Relaxed point defects in Cu2ZnSnTe2Se2 (C2)

Each is one defect in a periodic cell, named by the atoms that it adds and removes. Nearby atoms may have rearranged, and its site needn't be the most stable one. Unless it was free, the lattice is the bulk crystal's, which may come from another functional.

One interstitial Co atom (CoCu12Se12Sn6Te12Zn6, charge +3, atomic moments summing to 3.6 μB), loosely relaxed in r2SCAN+rVV10:
49
Lattice="-3.9505 8.8227 -5.2636 3.9505 8.8227 5.2636 5.2267 0 -10.509" pbc="T T T"
Se 2.021 7.269 -13.825
Cu 2.689 5.929 -11.964
Cu 2.648 11.761 -12.011
Te 0.739 10.369 -11.057
Te 3.132 13.32 -10.069
Te 3.114 7.419 -9.956
Cu 1.199 8.853 -9.071
Se 5.983 4.329 -8.595
Se -0.552 7.303 -8.561
Se 6.077 10.172 -8.609
Sn 4.037 11.649 -8.079
Sn 3.893 5.715 -7.919
Sn 3.93 17.559 -7.905
Se 1.805 4.305 -7.274
Se 1.944 10.306 -7.173
Cu 0.053 5.852 -6.756
Cu 6.627 8.798 -6.731
Cu 0.108 11.802 -6.675
Te 4.651 13.255 -5.851
Te 4.726 7.353 -5.835
Te -1.843 10.352 -5.805
Zn 2.611 3.076 -5.296
Zn 2.629 8.786 -5.269
Zn 2.621 14.943 -5.29
Co 2.479 11.681 -5.066
Te 0.503 7.366 -4.751
Te 7.094 10.341 -4.76
Te 0.49 13.394 -4.698
Cu 5.11 11.709 -3.866
Cu 5.156 5.851 -3.828
Cu -1.418 8.781 -3.841
Se 3.401 4.315 -3.309
Se 3.361 10.167 -3.294
Sn 1.303 5.719 -2.66
Sn 1.328 17.559 -2.646
Sn 1.219 11.615 -2.542
Se -0.804 4.353 -1.972
Se 5.806 7.289 -2.022
Se -0.848 10.178 -1.985
Cu 4.06 8.764 -1.371
Te 2.073 7.394 -0.584
Te 2.095 13.3 -0.533
Zn 0.004 3.052 -0.051
Zn -0.015 8.905 -0.04
Zn 0.008 14.842 -0.035
Te 4.493 10.369 0.526
Cu 2.568 11.773 1.442
Cu 2.434 5.96 1.481
Se 3.208 7.31 3.281

One interstitial Co atom (CoCu12Se12Sn6Te12Zn6, charge +1, atomic moments summing to 2 μB), loosely relaxed in r2SCAN+rVV10:
49
Lattice="-3.9505 8.8227 -5.2636 3.9505 8.8227 5.2636 5.2267 0 -10.509" pbc="T T T"
Se 2.018 7.317 -13.826
Cu 2.771 5.948 -12.03
Cu 2.674 11.776 -11.972
Te 0.725 10.375 -11.096
Zn 5.185 3.063 -10.487
Zn 5.223 14.838 -10.506
Te 3.162 7.385 -9.982
Te 3.132 13.307 -9.993
Cu 1.148 8.723 -9.245
Se 6.012 4.35 -8.558
Se 6.045 10.196 -8.56
Se -0.604 7.292 -8.513
Sn 3.991 11.63 -7.954
Sn 3.916 5.73 -7.87
Sn 3.885 17.545 -7.914
Se 1.758 10.068 -7.304
Se 1.836 4.322 -7.223
Cu 0.093 5.869 -6.702
Cu 6.65 8.784 -6.724
Cu 0.089 11.704 -6.692
Te 4.709 7.398 -5.796
Te -1.9 10.37 -5.773
Te 4.702 13.395 -5.806
Co 2.634 11.602 -5.74
Zn 2.635 14.955 -5.265
Zn 2.599 3.066 -5.241
Zn 2.597 8.852 -5.238
Te 0.505 7.382 -4.698
Te 7.039 10.354 -4.746
Te 0.593 13.272 -4.702
Cu 5.117 11.793 -3.861
Cu 5.147 5.86 -3.813
Cu -1.403 8.821 -3.815
Se 3.391 4.32 -3.265
Se 3.322 10.28 -3.317
Sn 1.307 5.721 -2.611
Sn 1.289 17.558 -2.608
Sn 1.234 11.647 -2.53
Se -0.778 4.321 -1.962
Se 5.768 7.3 -1.984
Se -0.815 10.196 -1.938
Cu 4.024 8.845 -1.463
Te 2.109 7.416 -0.566
Te 2.096 13.328 -0.502
Zn 0.018 8.907 0
Te 4.472 10.351 0.532
Cu 2.528 5.903 1.419
Cu 2.559 11.763 1.441
Se 3.197 7.262 3.277

One interstitial Co atom (CoCu12Se12Sn6Te12Zn6, charge -1, atomic moments summing to 1.9 μB), loosely relaxed in r2SCAN+rVV10:
49
Lattice="-3.9505 8.8227 -5.2636 3.9505 8.8227 5.2636 5.2267 0 -10.509" pbc="T T T"
Se 1.995 7.323 -13.893
Cu 2.707 5.923 -12.096
Cu 2.679 11.755 -11.942
Te 0.805 10.262 -11.036
Zn 5.084 14.829 -10.555
Zn 5.181 3.114 -10.479
Te 3.391 7.403 -10.091
Te 3.114 13.237 -9.911
Cu 1.414 8.636 -9.103
Co 1.695 5.762 -8.737
Se -0.322 7.053 -8.736
Se 6.033 10.265 -8.597
Se 6.007 4.352 -8.515
Sn 3.887 17.553 -7.907
Sn 3.999 5.781 -7.791
Sn 3.914 11.6 -7.744
Se 1.73 10.143 -7.274
Se 1.782 4.173 -6.996
Cu 0.055 5.818 -6.713
Cu 6.579 8.947 -6.7
Cu 0.003 11.719 -6.736
Te 4.68 7.507 -5.765
Te -1.977 10.409 -5.801
Te 4.706 13.51 -5.698
Zn 2.468 14.839 -5.379
Zn 2.534 8.964 -5.288
Zn 2.703 2.88 -5.061
Te 0.457 13.297 -4.765
Te 0.479 7.407 -4.735
Te 7.029 10.441 -4.69
Cu -1.435 8.861 -3.863
Cu 5.182 5.921 -3.841
Cu 5.146 11.916 -3.767
Se 3.34 10.32 -3.364
Se 3.415 4.388 -3.279
Sn 1.29 5.759 -2.657
Sn 1.264 11.697 -2.662
Sn 1.35 17.351 -2.594
Se -0.788 4.352 -1.992
Se 5.714 7.377 -2.007
Se -0.774 10.235 -1.996
Cu 3.971 8.961 -1.489
Te 2.133 7.415 -0.592
Te 1.992 13.342 -0.563
Zn 0.169 9.063 -0.066
Te 4.476 10.338 0.595
Cu 2.551 11.813 1.388
Cu 2.529 5.921 1.46
Se 3.018 7.316 3.329

One interstitial Co atom (CoCu12Se12Sn6Te12Zn6, charge -3), loosely relaxed in r2SCAN+rVV10:
49
Lattice="-3.9505 8.8227 -5.2636 3.9505 8.8227 5.2636 5.2267 0 -10.509" pbc="T T T"
Se 2.006 7.304 -13.914
Cu 2.668 11.899 -12.083
Cu 2.792 6.031 -12.046
Te 0.836 10.369 -11.132
Zn 5.188 3.094 -10.515
Zn 4.979 14.805 -10.539
Te 3.474 7.666 -10.207
Te 3.029 13.219 -9.925
Cu 1.509 8.919 -9.17
Se 0.089 7.051 -8.655
Se 6.048 10.294 -8.66
Se 5.888 4.461 -8.626
Co 1.366 5.212 -8.425
Sn 3.657 5.813 -8.097
Sn 3.914 17.553 -7.938
Sn 3.987 11.697 -7.693
Se 1.754 10.261 -7.243
Se 1.425 3.787 -6.753
Cu 6.458 8.897 -6.792
Cu 0.014 11.816 -6.652
Cu -0.042 5.835 -6.539
Te 4.556 7.408 -5.947
Te -1.969 10.41 -5.858
Te 4.946 13.532 -5.512
Zn 2.501 8.892 -5.368
Zn 2.723 14.95 -5.299
Zn 2.704 2.818 -4.977
Te 7.051 10.353 -4.776
Te 0.575 13.465 -4.769
Te 0.439 7.435 -4.66
Cu 5.124 5.982 -3.913
Cu -1.477 8.927 -3.861
Cu 5.156 11.623 -3.713
Se 3.283 10.173 -3.39
Se 3.417 4.405 -3.259
Sn 1.342 11.764 -2.734
Sn 1.305 5.774 -2.615
Sn 1.41 17.106 -2.511
Se -0.743 10.389 -2.086
Se -0.79 4.373 -2.012
Se 5.781 7.345 -2.02
Cu 4.087 8.966 -1.447
Te 2.19 7.466 -0.606
Te 1.893 13.331 -0.52
Zn 0.223 9.166 -0.191
Te 4.528 10.176 0.763
Cu 2.495 5.952 1.443
Cu 2.629 11.784 1.395
Se 2.941 7.293 3.358

One interstitial Co atom (CoCu12Se12Sn6Te12Zn6, charge -2, atomic moments summing to 2.7 μB), loosely relaxed in r2SCAN+rVV10:
49
Lattice="-3.9505 8.8227 -5.2636 3.9505 8.8227 5.2636 5.2267 0 -10.509" pbc="T T T"
Se 2.002 7.306 -13.834
Cu 2.714 11.794 -11.999
Cu 2.752 6.003 -11.945
Te 0.809 10.354 -11.061
Zn 4.992 14.856 -10.502
Te 3.456 7.374 -9.928
Te 3.031 13.251 -9.91
Cu 1.517 8.795 -9.12
Se -0.144 7.089 -8.817
Se 6.25 4.347 -8.649
Co 1.655 5.592 -8.612
Se 6.037 10.299 -8.615
Sn 3.92 17.584 -7.901
Sn 3.927 11.622 -7.802
Sn 4.052 5.469 -7.736
Se 1.758 10.234 -7.236
Se 1.367 3.985 -6.933
Cu -0.101 5.882 -6.738
Cu 6.524 8.998 -6.691
Cu -0.028 11.761 -6.726
Te -1.969 10.352 -5.867
Te 4.629 7.513 -5.826
Te 4.777 13.415 -5.741
Zn 2.613 14.876 -5.412
Zn 2.496 8.898 -5.31
Zn 2.619 2.911 -5.136
Te 0.568 13.369 -4.802
Te 0.417 7.406 -4.743
Te 7.068 10.479 -4.69
Cu 5.11 5.984 -3.862
Cu -1.462 8.885 -3.86
Cu 5.074 11.802 -3.79
Se 3.296 10.227 -3.386
Se 3.381 4.385 -3.312
Sn 1.287 5.769 -2.663
Sn 1.284 11.7 -2.679
Sn 1.351 17.182 -2.582
Se -0.784 4.377 -1.982
Se 5.75 7.4 -2.017
Se -0.75 10.234 -1.991
Cu 4.02 8.999 -1.452
Te 2.174 7.447 -0.62
Te 1.875 13.386 -0.542
Zn 0.162 9.032 -0.077
Zn 0.023 3.117 0.013
Te 4.467 10.28 0.696
Cu 2.661 6.028 1.429
Cu 2.568 11.851 1.388
Se 2.935 7.342 3.386

One interstitial Co atom (CoCu12Se12Sn6Te12Zn6, atomic moments summing to 1.2 μB), loosely relaxed in r2SCAN+rVV10:
49
Lattice="-3.9505 8.8227 -5.2636 3.9505 8.8227 5.2636 5.2267 0 -10.509" pbc="T T T"
Se 2.008 7.339 -13.91
Cu 2.736 5.925 -12.148
Cu 2.672 11.757 -11.956
Te 0.788 10.292 -11.039
Zn 5.207 3.089 -10.491
Zn 5.115 14.804 -10.531
Te 3.294 7.395 -10.101
Te 3.097 13.248 -9.936
Cu 1.338 8.652 -9.104
Co 1.621 5.805 -8.713
Se -0.513 7.227 -8.609
Se 5.992 10.264 -8.552
Se 6.04 4.345 -8.542
Sn 3.888 17.548 -7.915
Sn 3.966 5.722 -7.831
Sn 3.892 11.629 -7.787
Se 1.793 10.151 -7.263
Se 1.734 4.184 -6.997
Cu -0.005 5.835 -6.704
Cu 6.629 8.908 -6.687
Cu 0.072 11.739 -6.741
Te 4.711 7.468 -5.795
Te -1.897 10.385 -5.827
Te 4.745 13.463 -5.773
Zn 2.578 8.933 -5.273
Zn 2.548 14.854 -5.326
Zn 2.69 2.913 -5.048
Te 0.502 13.313 -4.773
Te 0.502 7.401 -4.735
Te 7.04 10.438 -4.699
Cu -1.396 8.857 -3.862
Cu 5.19 5.94 -3.829
Cu 5.132 11.937 -3.785
Se 3.362 10.303 -3.36
Se 3.421 4.402 -3.269
Sn 1.28 11.672 -2.654
Sn 1.29 5.757 -2.645
Sn 1.282 17.442 -2.585
Se -0.769 4.328 -1.994
Se 5.742 7.354 -1.979
Se -0.782 10.235 -1.992
Cu 3.964 8.911 -1.503
Te 2.089 7.437 -0.573
Te 1.996 13.299 -0.532
Zn 0.094 9.067 -0.034
Te 4.479 10.312 0.568
Cu 2.547 5.919 1.421
Cu 2.56 11.761 1.412
Se 3.089 7.287 3.308

One interstitial Co atom (CoCu12Se12Sn6Te12Zn6, charge +2, atomic moments summing to 2.8 μB), loosely relaxed in r2SCAN+rVV10:
49
Lattice="-3.9505 8.8227 -5.2636 3.9505 8.8227 5.2636 5.2267 0 -10.509" pbc="T T T"
Se 2.032 7.271 -13.829
Cu 2.696 5.917 -11.97
Cu 2.652 11.756 -11.999
Te 0.731 10.358 -11.069
Te 3.142 13.311 -10.051
Te 3.127 7.422 -9.984
Cu 1.194 8.823 -9.1
Se 5.993 4.327 -8.582
Se -0.549 7.292 -8.56
Se 6.046 10.197 -8.591
Sn 3.993 11.652 -8.004
Sn 3.904 5.728 -7.917
Sn 3.926 17.555 -7.925
Se 1.821 4.308 -7.288
Se 1.91 10.261 -7.218
Cu 0.064 5.837 -6.748
Cu 6.623 8.808 -6.726
Cu 0.12 11.8 -6.666
Te 4.721 7.366 -5.834
Te -1.827 10.358 -5.804
Te 4.662 13.293 -5.837
Zn 2.608 3.083 -5.297
Zn 2.636 8.824 -5.262
Zn 2.62 14.95 -5.297
Co 2.427 11.628 -5.003
Te 0.517 7.37 -4.762
Te 7.09 10.359 -4.761
Te 0.505 13.425 -4.72
Cu 5.091 11.713 -3.871
Cu 5.151 5.846 -3.839
Cu -1.411 8.777 -3.845
Se 3.395 4.32 -3.31
Se 3.405 10.134 -3.256
Sn 1.306 5.728 -2.667
Sn 1.331 17.549 -2.652
Sn 1.231 11.615 -2.604
Se -0.792 4.347 -1.981
Se 5.809 7.283 -2.029
Se -0.834 10.188 -1.997
Cu 4.06 8.739 -1.344
Te 2.049 7.408 -0.566
Te 2.084 13.284 -0.554
Zn 0.013 3.051 -0.046
Zn -0.023 8.941 -0.032
Zn 0.014 14.839 -0.038
Te 4.489 10.369 0.53
Cu 2.557 11.774 1.434
Cu 2.435 5.965 1.481
Se 3.202 7.314 3.285
